Relaxed structures: Fm-3m Pt(111) on Pca21 ZrO2(110)

11 cells of Pt(111) on 2 of ZrO2(110), with [2-31] along [1-10]; the film is strained by +3.3% and −2.4% in the plane and −0.4% along its normal. The learned potential PET-MAD placed the film on the substrate, for up to three pairs of terminations. DFT then relaxed up to 6 Å on each side of the interface, with the rest of the substrate held and the rest of the film rigid, and the same atoms of each slab alone.

The strained slab of Fm-3m Pt(111) alone (Pt66), relaxed in r2SCAN+rVV10:
66
Lattice="0 7.3101 0 -10.1708 0 0 0 0 25.6" pbc="T T F"
Pt -5.781 0.181 7.227
Pt -8.556 0.845 7.228
Pt -1.159 1.51 7.227
Pt -3.932 2.175 7.227
Pt -6.707 2.839 7.227
Pt -9.48 3.504 7.227
Pt -2.082 4.167 7.227
Pt -4.859 4.834 7.227
Pt -7.63 5.497 7.227
Pt -0.235 6.163 7.227
Pt -3.008 6.826 7.227
Pt -4.233 0.584 9.483
Pt -7.008 1.249 9.484
Pt -9.782 1.914 9.484
Pt -2.385 2.578 9.484
Pt -5.158 3.242 9.483
Pt -7.932 3.907 9.484
Pt -0.535 4.572 9.484
Pt -3.309 5.236 9.483
Pt -6.083 5.901 9.484
Pt -8.857 6.565 9.484
Pt -1.459 7.23 9.484
Pt -10.076 0.331 11.698
Pt -2.679 0.995 11.698
Pt -5.452 1.659 11.698
Pt -8.226 2.324 11.698
Pt -0.83 2.989 11.698
Pt -3.603 3.653 11.698
Pt -6.377 4.317 11.698
Pt -9.151 4.982 11.698
Pt -1.754 5.647 11.698
Pt -4.528 6.311 11.698
Pt -7.302 6.976 11.698
Pt -5.745 0.076 13.916
Pt -8.518 0.741 13.916
Pt -1.121 1.405 13.916
Pt -3.895 2.07 13.916
Pt -6.669 2.734 13.916
Pt -9.443 3.399 13.916
Pt -2.046 4.063 13.916
Pt -4.82 4.728 13.916
Pt -7.594 5.393 13.916
Pt -0.197 6.057 13.916
Pt -2.971 6.722 13.916
Pt -4.196 0.502 16.15
Pt -6.97 1.166 16.15
Pt -9.744 1.831 16.15
Pt -2.347 2.495 16.15
Pt -5.12 3.16 16.15
Pt -7.894 3.825 16.15
Pt -0.497 4.489 16.15
Pt -3.271 5.154 16.15
Pt -6.045 5.818 16.15
Pt -8.819 6.483 16.15
Pt -1.422 7.147 16.15
Pt -10.049 0.265 18.425
Pt -2.652 0.93 18.425
Pt -5.426 1.594 18.425
Pt -8.2 2.259 18.425
Pt -0.803 2.923 18.425
Pt -3.576 3.588 18.425
Pt -6.35 4.252 18.425
Pt -9.124 4.917 18.425
Pt -1.727 5.582 18.425
Pt -4.501 6.246 18.425
Pt -7.275 6.911 18.425

The interface (O80Pt66Zr40), relaxed in r2SCAN+rVV10:
186
Lattice="0 7.3101 0 -10.1708 0 0 0 0 44.8" pbc="T T F"
O -7.349 5.507 6.844
O -2.263 5.507 6.844
Zr -7.817 3.627 7.611
Zr -2.732 3.627 7.611
O -6.318 1.583 7.714
O -1.233 1.583 7.714
O -8.8 1.667 7.732
O -3.714 1.667 7.732
Zr -7.548 7.285 7.776
Zr -2.463 7.285 7.776
O -9.598 4.38 7.875
O -4.513 4.38 7.875
O -8.927 6.842 9.232
O -3.842 6.842 9.232
Zr -10.154 1.344 9.35
Zr -5.069 1.344 9.35
O -7.006 4.057 9.315
O -1.921 4.057 9.315
O -6.351 6.774 9.408
O -1.265 6.774 9.408
Zr -10.163 5.056 9.67
Zr -5.078 5.056 9.67
O -9.506 3.089 10.194
O -4.421 3.089 10.194
O -6.958 1.618 10.559
O -1.873 1.618 10.559
Zr -7.651 6.98 11.147
Zr -2.566 6.98 11.147
Zr -7.636 3.383 11.276
Zr -2.551 3.383 11.276
O -8.896 5.254 11.384
O -3.811 5.254 11.384
O -9.47 0.701 11.454
O -4.384 0.701 11.454
O -6.359 5.104 11.499
O -1.274 5.104 11.499
O -6.919 0.184 12.948
O -1.833 0.184 12.948
O -8.899 3.077 12.916
O -3.814 3.077 12.916
O -6.357 2.944 13.043
O -1.271 2.944 13.043
Zr -10.163 4.796 13.17
Zr -5.077 4.796 13.17
Zr -10.163 1.261 13.295
Zr -5.077 1.261 13.295
O -9.462 6.601 13.807
O -4.376 6.601 13.807
O -6.919 5.098 14.259
O -1.833 5.098 14.259
Zr -7.62 3.129 14.771
Zr -2.534 3.129 14.771
Zr -7.62 6.904 14.896
Zr -2.534 6.904 14.896
O -8.899 1.446 15.023
O -3.814 1.446 15.023
O -9.462 4.205 15.118
O -4.376 4.205 15.118
O -6.357 1.312 15.15
O -1.271 1.312 15.15
O -6.919 3.693 16.601
O -1.833 3.693 16.601
O -8.899 6.585 16.568
O -3.814 6.585 16.568
O -6.357 6.452 16.696
O -1.271 6.452 16.696
Zr -10.163 0.994 16.822
Zr -5.077 0.994 16.822
Zr -10.163 4.769 16.947
Zr -5.077 4.769 16.947
O -9.462 2.799 17.459
O -4.376 2.799 17.459
O -6.919 1.297 17.911
O -1.833 1.297 17.911
Zr -7.62 6.637 18.423
Zr -2.534 6.637 18.423
Zr -7.62 3.102 18.548
Zr -2.534 3.102 18.548
O -8.899 4.954 18.675
O -3.814 4.954 18.675
O -9.462 0.403 18.77
O -4.376 0.403 18.77
O -6.357 4.821 18.802
O -1.271 4.821 18.802
O -8.907 2.761 20.183
O -3.794 2.792 20.234
O -6.887 7.209 20.232
O -6.337 2.645 20.311
O -1.871 7.191 20.278
O -1.295 2.655 20.414
Zr -5.077 4.499 20.442
Zr -10.162 4.476 20.455
Zr -0.034 0.944 20.573
Zr -5.053 0.988 20.586
O -9.498 6.283 21.068
O -4.382 6.308 21.142
O -6.935 4.789 21.483
O -1.775 4.82 21.697
Zr -7.627 2.834 22.061
Zr -2.53 2.88 22.209
Zr -7.607 6.597 22.165
O -8.895 1.103 22.278
O -3.794 1.158 22.349
Zr -2.581 6.582 22.3
O -6.358 1.094 22.446
O -9.519 3.796 22.37
O -4.365 3.922 22.385
O -1.291 0.985 22.545
O -8.942 6.158 23.734
O -7.046 3.512 23.817
O -6.369 6.271 23.785
O -3.854 6.252 23.917
Zr -10.071 0.493 23.981
Zr -5.085 0.573 23.995
O -1.91 3.506 24.07
Zr -0.028 4.434 24.133
Zr -5.318 4.492 24.071
O -1.256 6.232 24.189
O -9.687 2.386 24.629
O -4.643 2.544 24.593
Pt -2.068 3.6 26.311
Pt -1.139 6.271 26.412
Pt -0.01 1.848 26.538
Pt -4.76 2.999 26.549
Pt -3.84 5.711 26.461
Pt -5.665 0.414 26.647
Pt -2.884 1.006 26.579
Pt -8.37 7.095 26.618
Pt -7.472 2.418 26.671
Pt -9.198 4.52 26.673
Pt -6.548 5.115 26.689
Pt -1.587 2.226 28.723
Pt -3.452 4.174 28.703
Pt -0.72 4.857 28.747
Pt -9.99 0.185 28.759
Pt -2.542 6.837 28.804
Pt -7.174 0.865 28.923
Pt -4.361 1.525 28.881
Pt -9.005 2.869 28.911
Pt -6.202 3.53 28.882
Pt -5.255 6.19 28.9
Pt -8.071 5.542 28.962
Pt -1.304 0.665 31.023
Pt -3.116 2.656 31.027
Pt -0.397 3.312 31.041
Pt -2.23 5.295 31.024
Pt -8.741 1.27 31.098
Pt -5.913 1.962 31.083
Pt -7.771 3.946 31.116
Pt -4.962 4.607 31.076
Pt -9.672 5.948 31.073
Pt -6.823 6.616 31.104
Pt -4.042 7.293 31.103
Pt -5.626 0.392 33.294
Pt -2.853 1.057 33.294
Pt -0.079 1.721 33.294
Pt -7.476 2.386 33.294
Pt -4.702 3.05 33.294
Pt -1.928 3.715 33.294
Pt -9.325 4.379 33.294
Pt -6.551 5.044 33.294
Pt -3.777 5.709 33.294
Pt -1.003 6.373 33.294
Pt -8.4 7.038 33.294
Pt -9.949 0.153 35.529
Pt -7.175 0.818 35.529
Pt -4.401 1.482 35.529
Pt -1.627 2.147 35.529
Pt -9.024 2.811 35.529
Pt -6.25 3.476 35.529
Pt -3.477 4.141 35.529
Pt -0.703 4.805 35.529
Pt -8.1 5.47 35.529
Pt -5.326 6.134 35.529
Pt -2.552 6.799 35.529
Pt -1.322 0.581 37.803
Pt -8.719 1.246 37.803
Pt -5.945 1.91 37.803
Pt -3.171 2.575 37.803
Pt -0.398 3.239 37.803
Pt -7.794 3.904 37.803
Pt -5.021 4.568 37.803
Pt -2.247 5.233 37.803
Pt -9.644 5.897 37.803
Pt -6.87 6.562 37.803
Pt -4.096 7.227 37.803
